Relaxed structures: Cr(110) on Sr-ended SrHfO3(101) (orthorhombic perovskite structure)

The metal film is strained to fit the substrate, and the learned potential PET-MAD placed it. DFT then relaxed the substrate's upper half and the film's two nearest planes, with the rest of the film rigid.

The substrate's slab alone (12 Hf, 36 O and 12 Sr atoms), relaxed in r2SCAN+rVV10:
60
Lattice="0 8.1393 0 -8.1563 0 0 0 0 30.1774" pbc="T T F"
O -6.122 2.038 5.5
O -1.865 6.107 5.634
O -4.033 4.129 5.71
O -4.033 8.087 5.711
Hf -6.05 0.064 5.914
Hf -6.05 4.012 5.914
Hf -2.015 4.103 5.939
Hf -2.015 8.111 5.939
O -8.111 0.047 6.132
O -2.011 2.037 6.119
O -8.111 4.029 6.132
O -6.13 6.108 6.062
Sr -4.105 6.106 7.646
Sr -8.143 6.106 7.68
O -5.844 0.319 7.849
Sr -8.049 2.038 7.774
O -5.843 3.756 7.849
Sr -3.907 2.037 7.861
O -2.255 4.36 7.866
O -2.254 7.851 7.866
O -1.764 2.035 9.518
O -5.722 6.105 9.631
O -8.105 4.385 9.659
O -8.106 7.824 9.66
Hf -6.075 0.005 9.916
Hf -1.977 0.008 9.923
Hf -6.074 4.066 9.915
Hf -1.978 4.063 9.923
O -6.416 2.035 10.115
O -4.029 0.301 10.154
O -4.029 3.768 10.154
O -2.215 6.104 10.237
Sr -4.144 6.105 11.825
Sr -0.018 6.105 11.783
O -1.747 0.316 11.934
O -1.747 3.755 11.934
O -6.29 4.372 11.94
O -6.291 7.838 11.941
Sr -3.909 2.035 11.977
Sr -8.016 2.035 12.051
O -5.757 2.035 13.694
O -1.584 6.105 13.735
O -4.02 4.447 13.787
O -4.02 7.763 13.787
Hf -1.986 0.013 14.013
Hf -6.056 4.091 14.027
Hf -1.986 4.058 14.013
Hf -6.056 8.119 14.027
O -8.094 0.373 14.178
O -2.408 2.035 14.175
O -8.094 3.698 14.178
O -6.368 6.105 14.372
Sr -4.003 6.105 15.809
Sr -0.236 6.105 15.838
Sr -4.096 2.036 15.936
O -5.875 0.348 16.026
Sr -7.787 2.035 15.951
O -5.875 3.724 16.026
O -2.112 4.402 16.007
O -2.112 7.808 16.007

The strained film alone (48 Cr atoms), relaxed in r2SCAN+rVV10:
48
Lattice="0 8.1393 0 -8.1563 0 0 0 0 30.1774" pbc="T T F"
Cr -6.085 0.515 18.24
Cr -3.366 0.515 18.24
Cr -0.647 0.515 18.24
Cr -7.444 2.55 18.24
Cr -4.726 2.55 18.24
Cr -2.007 2.55 18.24
Cr -6.085 4.585 18.24
Cr -3.366 4.585 18.24
Cr -0.647 4.585 18.24
Cr -7.444 6.619 18.24
Cr -4.726 6.619 18.24
Cr -2.007 6.619 18.24
Cr -7.445 0.515 20.36
Cr -4.726 0.515 20.36
Cr -2.007 0.515 20.36
Cr -6.085 2.55 20.36
Cr -3.366 2.55 20.36
Cr -0.648 2.55 20.36
Cr -7.445 4.585 20.36
Cr -4.726 4.585 20.36
Cr -2.007 4.585 20.36
Cr -6.085 6.619 20.36
Cr -3.366 6.619 20.36
Cr -0.648 6.619 20.36
Cr -6.085 0.515 22.475
Cr -3.367 0.515 22.475
Cr -0.648 0.515 22.475
Cr -7.445 2.55 22.475
Cr -4.726 2.55 22.475
Cr -2.007 2.55 22.475
Cr -6.085 4.585 22.475
Cr -3.367 4.585 22.475
Cr -0.648 4.585 22.475
Cr -7.445 6.619 22.475
Cr -4.726 6.619 22.475
Cr -2.007 6.619 22.475
Cr -7.445 0.515 24.558
Cr -4.726 0.515 24.558
Cr -2.007 0.515 24.558
Cr -6.085 2.55 24.558
Cr -3.367 2.55 24.558
Cr -0.648 2.55 24.558
Cr -7.445 4.585 24.558
Cr -4.726 4.585 24.558
Cr -2.007 4.585 24.558
Cr -6.085 6.619 24.558
Cr -3.367 6.619 24.558
Cr -0.648 6.619 24.558
